Relaxed structures: F-43m CuBr(110) on I-42d CdSiAs2(101)

3 cells of CuBr(110) on 2 of CdSiAs2(101), with [001] along [010]; the film is strained by +4.9% and +4.0% in the plane and −5.0% along its normal. The learned potential PET-MAD placed the film on the substrate, for up to three pairs of terminations. DFT then relaxed up to 6 Å on each side of the interface, with the rest of the substrate held and the rest of the film rigid, and the same atoms of each slab alone.

The interface (40 As, 36 Br, 20 Cd, 36 Cu and 20 Si atoms), relaxed in r2SCAN+rVV10:
152
Lattice="5.8999 0 0 0 12.4103 0 0 0 61.44" pbc="T T F"
As 0.9 6.639 6.611
Cd 2.827 5.122 7.085
Cd 2.498 8.332 7.886
As 1.248 10.627 8.176
As 4.672 3.935 8.333
Si 0.032 5.946 8.683
As 1.67 1.82 9.095
Si 2.625 12.159 9.257
As 4.634 7.859 9.375
Si 3.009 3.571 10.017
Si 5.855 9.783 9.979
As 1.493 5.361 10.478
As 4.479 11.655 10.5
Cd 0.1 1.312 11.225
Cd 2.928 7.386 11.339
As 1.22 9.309 11.938
As 4.198 3.092 11.981
Cd 0 4.995 12.602
Cd 2.95 11.2 12.602
As 1.475 0.805 13.46
As 4.425 7.01 13.46
Si 2.95 2.593 13.899
Si 0 8.799 13.899
As 1.713 4.495 14.548
As 4.663 10.7 14.548
Si 0 0.192 15.197
Si 2.95 6.397 15.197
As 4.425 1.981 15.636
As 1.475 8.186 15.636
Cd 0 3.996 16.495
Cd 2.95 10.201 16.495
As 4.186 5.898 17.143
As 1.237 12.103 17.143
Cd 2.95 1.594 17.792
Cd 0 7.8 17.792
As 1.475 3.61 18.651
As 4.425 9.815 18.651
Si 2.95 5.398 19.09
Si 0 11.603 19.09
As 4.663 1.095 19.739
As 1.713 7.3 19.739
Si 0 2.997 20.387
Si 2.95 9.202 20.387
As 4.425 4.785 20.827
As 1.475 10.991 20.827
Cd 2.95 0.596 21.685
Cd 0 6.801 21.685
As 1.237 2.497 22.334
As 4.186 8.703 22.334
Cd 2.95 4.399 22.983
Cd 0 10.604 22.983
As 4.425 0.209 23.841
As 1.475 6.415 23.841
Si 0 1.998 24.28
Si 2.95 8.203 24.28
As 4.663 3.9 24.929
As 1.713 10.105 24.929
Si 0 5.802 25.578
Si 2.95 12.007 25.578
As 1.475 1.385 26.017
As 4.425 7.59 26.017
Cd 2.95 3.4 26.876
Cd 0 9.605 26.876
As 1.268 5.351 27.475
As 4.153 11.458 27.574
Cd 5.892 0.943 28.13
Cd 3.055 7.135 28.281
As 4.512 3.017 28.911
As 1.502 9.176 29.064
Si 0.068 4.829 29.409
Si 2.899 11.037 29.56
As 1.688 0.552 30.098
Si 5.585 8.596 30.344
As 4.601 6.533 30.422
Si 2.996 2.485 30.632
As 1.794 4.522 30.983
As 4.278 10.252 31.401
Cd 5.707 0.047 31.854
Cd 5.875 3.576 32.482
As 4.027 1.897 32.624
Cu 3.039 9.697 33.317
Br 1.52 7.743 33.681
Br 1.446 11.691 34.106
Cu 2.656 1.377 34.396
Br 1.506 3.615 34.755
Cu 2.215 5.943 35.09
Cu 0.226 7.551 35.703
Br 4.358 9.555 35.653
Br 4.504 5.618 35.953
Cu 5.711 11.543 35.958
Br 4.436 1.287 36.184
Cu 5.569 3.402 36.447
Cu 2.963 9.757 37.643
Cu 2.739 5.715 37.661
Cu 2.623 1.376 37.845
Br 1.392 7.741 37.849
Br 1.395 11.688 37.869
Br 1.526 3.552 38.105
Br 4.288 1.449 39.754
Cu 5.647 3.515 39.751
Br 4.288 5.585 39.754
Cu 5.647 7.652 39.751
Br 4.288 9.722 39.754
Cu 5.647 11.788 39.751
Cu 2.697 1.447 41.641
Br 1.338 3.517 41.644
Cu 2.697 5.583 41.641
Br 1.338 7.654 41.644
Cu 2.697 9.72 41.641
Br 1.338 11.791 41.644
Br 4.288 1.449 43.533
Cu 5.647 3.515 43.53
Br 4.288 5.585 43.533
Cu 5.647 7.652 43.53
Br 4.288 9.722 43.533
Cu 5.647 11.788 43.53
Cu 2.697 1.447 45.42
Br 1.338 3.517 45.423
Cu 2.697 5.583 45.42
Br 1.338 7.654 45.423
Cu 2.697 9.72 45.42
Br 1.338 11.791 45.423
Br 4.288 1.449 47.313
Cu 5.647 3.515 47.31
Br 4.288 5.585 47.313
Cu 5.647 7.652 47.31
Br 4.288 9.722 47.313
Cu 5.647 11.788 47.31
Cu 2.697 1.447 49.2
Br 1.338 3.517 49.203
Cu 2.697 5.583 49.2
Br 1.338 7.654 49.203
Cu 2.697 9.72 49.2
Br 1.338 11.791 49.203
Br 4.423 1.472 50.97
Br 4.423 5.609 50.97
Br 4.423 9.746 50.97
Cu 5.762 3.47 51.339
Cu 5.762 7.607 51.339
Cu 5.762 11.744 51.339
Br 1.633 3.922 52.938
Br 1.633 8.058 52.938
Br 1.633 12.195 52.938
Cu 3.268 2.195 53.012
Cu 3.268 6.331 53.012
Cu 3.268 10.468 53.012
Cu 5.35 3.443 53.88
Cu 5.35 7.58 53.88
Cu 5.35 11.717 53.88
Br 4.567 1.404 54.856
Br 4.567 5.541 54.856
Br 4.567 9.677 54.856

The strained slab of F-43m CuBr(110) alone (36 Br and 36 Cu atoms), relaxed in r2SCAN+rVV10:
72
Lattice="5.8999 0 0 0 12.4103 0 0 0 34.56" pbc="T T F"
Br 1.639 3.466 6.907
Br 1.628 7.606 6.895
Br 1.632 11.741 6.897
Cu 2.423 1.363 7.875
Cu 2.409 5.516 7.865
Cu 2.407 9.646 7.867
Cu 0.342 0.115 8.746
Cu 0.336 4.26 8.743
Cu 0.334 8.384 8.746
Br 4.603 1.834 8.833
Br 4.592 5.974 8.829
Br 4.589 10.102 8.825
Cu 2.813 1.393 10.419
Cu 2.806 5.528 10.411
Cu 2.808 9.665 10.412
Br 1.485 3.524 10.793
Br 1.485 7.659 10.794
Br 1.484 11.796 10.792
Br 4.299 1.438 12.563
Cu 5.658 3.504 12.56
Br 4.299 5.575 12.563
Cu 5.658 7.641 12.56
Br 4.299 9.712 12.563
Cu 5.658 11.778 12.56
Cu 2.708 1.436 14.45
Br 1.349 3.507 14.453
Cu 2.708 5.573 14.45
Br 1.349 7.643 14.453
Cu 2.708 9.709 14.45
Br 1.349 11.78 14.453
Br 4.299 1.438 16.343
Cu 5.658 3.504 16.34
Br 4.299 5.575 16.343
Cu 5.658 7.641 16.34
Br 4.299 9.712 16.343
Cu 5.658 11.778 16.34
Cu 2.708 1.436 18.23
Br 1.349 3.507 18.233
Cu 2.708 5.573 18.23
Br 1.349 7.643 18.233
Cu 2.708 9.709 18.23
Br 1.349 11.78 18.233
Br 4.299 1.438 20.122
Cu 5.658 3.504 20.119
Br 4.299 5.575 20.122
Cu 5.658 7.641 20.119
Br 4.299 9.712 20.122
Cu 5.658 11.778 20.119
Cu 2.708 1.436 22.009
Br 1.349 3.507 22.012
Cu 2.708 5.573 22.009
Br 1.349 7.643 22.012
Cu 2.708 9.709 22.009
Br 1.349 11.78 22.012
Br 4.434 1.462 23.78
Br 4.434 5.599 23.78
Br 4.434 9.735 23.78
Cu 5.774 3.46 24.149
Cu 5.774 7.596 24.149
Cu 5.774 11.733 24.149
Br 1.644 3.911 25.747
Br 1.644 8.048 25.747
Br 1.644 12.185 25.747
Cu 3.28 2.184 25.821
Cu 3.28 6.321 25.821
Cu 3.28 10.458 25.821
Cu 5.361 3.433 26.69
Cu 5.361 7.569 26.69
Cu 5.361 11.706 26.69
Br 4.579 1.393 27.665
Br 4.579 5.53 27.665
Br 4.579 9.667 27.665
